Relaxed structures from a DFT study of MeNH2 adsorbed on bare Ru(0001)

They can include metastable forms and reference structures, such as a clean host or a free molecule. Learned potentials proposed many of the starting structures, and made any amorphous part.

A slab (CH5NRu64), relaxed in rev-vdW-DF2 with the first 32 atoms held:
71
Lattice="10.8452 0 0 -5.4226 9.3922 0 0 0 23.1219" pbc="T T F"
Ru 0 1.565 5.027
Ru 2.711 1.565 5.027
Ru 5.423 1.565 5.027
Ru 8.134 1.565 5.027
Ru -1.356 3.914 5.027
Ru 1.356 3.914 5.027
Ru 4.066 3.914 5.027
Ru 6.779 3.914 5.027
Ru -2.711 6.262 5.027
Ru 0 6.262 5.027
Ru 2.711 6.262 5.027
Ru 5.423 6.262 5.027
Ru -4.066 8.609 5.027
Ru -1.356 8.609 5.027
Ru 1.356 8.609 5.027
Ru 4.066 8.609 5.027
Ru 1.356 0.783 7.164
Ru 4.066 0.783 7.164
Ru 6.779 0.783 7.164
Ru 9.49 0.783 7.164
Ru 0 3.131 7.164
Ru 2.711 3.131 7.164
Ru 5.423 3.131 7.164
Ru 8.134 3.131 7.164
Ru -1.356 5.479 7.164
Ru 1.356 5.479 7.164
Ru 4.066 5.479 7.164
Ru 6.779 5.479 7.164
Ru -2.711 7.827 7.164
Ru 0 7.827 7.164
Ru 2.711 7.827 7.164
Ru 5.423 7.827 7.164
Ru 0.008 1.562 9.296
Ru 2.718 1.563 9.295
Ru 5.431 1.561 9.295
Ru 8.139 1.562 9.293
Ru -1.347 3.91 9.287
Ru 1.363 3.91 9.296
Ru 4.073 3.911 9.288
Ru 6.786 3.908 9.295
Ru -2.704 6.257 9.296
Ru 0.007 6.258 9.296
Ru 2.718 6.258 9.296
Ru 5.428 6.257 9.295
Ru -4.059 8.605 9.289
Ru -1.347 8.605 9.298
Ru 1.363 8.605 9.287
Ru 4.073 8.604 9.298
Ru 2.727 3.107 11.35
Ru 1.36 0.785 11.357
Ru 4.073 0.784 11.359
Ru 6.782 0.776 11.359
Ru 9.49 0.783 11.358
Ru -0.009 3.106 11.351
Ru 5.419 3.132 11.36
Ru 8.146 3.134 11.36
Ru -1.376 5.475 11.35
Ru 1.36 5.484 11.421
Ru 4.095 5.477 11.351
Ru 6.781 5.473 11.36
Ru -2.705 7.822 11.357
Ru -0.012 7.845 11.35
Ru 2.732 7.846 11.352
Ru 5.424 7.822 11.357
N 1.368 5.4 13.626
H 0.546 4.832 13.863
H 2.191 4.83 13.855
H 0.482 7.238 14.171
H 2.263 7.237 14.162
C 1.373 6.647 14.424
H 1.379 6.43 15.504

A slab (CH5NRu64), relaxed in vdW-DF2 with the first 32 atoms held:
71
Lattice="11.1785 0 0 -5.5893 9.6809 0 0 0 23.8326" pbc="T T F"
Ru 0 1.613 5.181
Ru 2.795 1.613 5.181
Ru 5.589 1.613 5.181
Ru 8.384 1.613 5.181
Ru -1.398 4.034 5.181
Ru 1.398 4.034 5.181
Ru 4.191 4.034 5.181
Ru 6.987 4.034 5.181
Ru -2.795 6.455 5.181
Ru 0 6.455 5.181
Ru 2.795 6.455 5.181
Ru 5.589 6.455 5.181
Ru -4.191 8.874 5.181
Ru -1.398 8.874 5.181
Ru 1.398 8.874 5.181
Ru 4.191 8.874 5.181
Ru 1.398 0.807 7.384
Ru 4.191 0.807 7.384
Ru 6.987 0.807 7.384
Ru 9.782 0.807 7.384
Ru 0 3.227 7.384
Ru 2.795 3.227 7.384
Ru 5.589 3.227 7.384
Ru 8.384 3.227 7.384
Ru -1.398 5.647 7.384
Ru 1.398 5.647 7.384
Ru 4.191 5.647 7.384
Ru 6.987 5.647 7.384
Ru -2.795 8.068 7.384
Ru 0 8.068 7.384
Ru 2.795 8.068 7.384
Ru 5.589 8.068 7.384
Ru 0.007 1.611 9.581
Ru 2.801 1.611 9.58
Ru 5.597 1.61 9.579
Ru 8.389 1.611 9.578
Ru -1.389 4.031 9.572
Ru 1.404 4.034 9.585
Ru 4.197 4.032 9.573
Ru 6.994 4.029 9.58
Ru -2.788 6.45 9.581
Ru 0.009 6.449 9.585
Ru 2.798 6.45 9.585
Ru 5.595 6.449 9.58
Ru -4.185 8.87 9.574
Ru -1.39 8.87 9.583
Ru 1.404 8.87 9.572
Ru 4.198 8.87 9.582
Ru 1.4 0.81 11.704
Ru 4.198 0.809 11.705
Ru 6.989 0.798 11.705
Ru 9.781 0.808 11.704
Ru -0.011 3.197 11.697
Ru 2.812 3.199 11.695
Ru 5.584 3.229 11.706
Ru 8.397 3.231 11.707
Ru -1.422 5.646 11.696
Ru 4.224 5.645 11.696
Ru 6.989 5.641 11.706
Ru -2.787 8.062 11.703
Ru -0.015 8.089 11.695
Ru 2.818 8.091 11.696
Ru 5.59 8.063 11.703
Ru 1.401 5.653 11.785
N 1.406 5.544 14.087
H 0.579 4.993 14.321
H 2.21 4.958 14.313
H 0.563 7.393 14.695
H 2.334 7.355 14.683
C 1.438 6.786 14.929
H 1.44 6.54 15.994

A slab (CH5NRu64), relaxed in RPBE with the first 32 atoms held:
71
Lattice="10.939 0 0 -5.4695 9.4735 0 0 0 23.322" pbc="T T F"
Ru 0 1.579 5.07
Ru 2.735 1.579 5.07
Ru 5.47 1.579 5.07
Ru 8.204 1.579 5.07
Ru -1.368 3.947 5.07
Ru 1.368 3.947 5.07
Ru 4.102 3.947 5.07
Ru 6.837 3.947 5.07
Ru -2.735 6.316 5.07
Ru 0 6.316 5.07
Ru 2.735 6.316 5.07
Ru 5.469 6.316 5.07
Ru -4.102 8.684 5.07
Ru -1.368 8.684 5.07
Ru 1.368 8.684 5.07
Ru 4.102 8.684 5.07
Ru 1.368 0.79 7.226
Ru 4.102 0.79 7.226
Ru 6.837 0.79 7.226
Ru 9.572 0.79 7.226
Ru 0 3.158 7.226
Ru 2.735 3.158 7.226
Ru 5.469 3.158 7.226
Ru 8.204 3.158 7.226
Ru -1.368 5.526 7.226
Ru 1.368 5.526 7.226
Ru 4.102 5.526 7.226
Ru 6.837 5.526 7.226
Ru -2.735 7.895 7.226
Ru 0 7.895 7.226
Ru 2.735 7.895 7.226
Ru 5.47 7.895 7.226
Ru 0.008 1.575 9.377
Ru 2.742 1.576 9.376
Ru 5.479 1.575 9.375
Ru 8.21 1.576 9.373
Ru -1.358 3.944 9.368
Ru 1.375 3.947 9.381
Ru 4.109 3.945 9.369
Ru 6.845 3.942 9.375
Ru -2.727 6.311 9.377
Ru 0.011 6.311 9.381
Ru 2.74 6.311 9.381
Ru 5.476 6.311 9.376
Ru -4.094 8.679 9.37
Ru -1.358 8.679 9.378
Ru 1.375 8.679 9.369
Ru 4.11 8.679 9.378
Ru -0.01 3.13 11.444
Ru 2.753 3.131 11.442
Ru -1.39 5.524 11.442
Ru 4.131 5.522 11.444
Ru -2.728 7.889 11.45
Ru -0.01 7.913 11.444
Ru 2.754 7.915 11.444
Ru 1.371 0.792 11.451
Ru 4.109 0.79 11.453
Ru 6.841 0.781 11.452
Ru 9.573 0.79 11.451
Ru 5.465 3.159 11.453
Ru 8.217 3.161 11.454
Ru 1.372 5.531 11.541
Ru 6.84 5.519 11.453
Ru 5.472 7.891 11.45
N 1.341 5.393 13.812
H 1.985 4.623 14.013
H 0.404 5.037 14.018
H 2.66 6.907 14.491
H 0.939 7.357 14.506
C 1.648 6.545 14.707
H 1.582 6.255 15.767
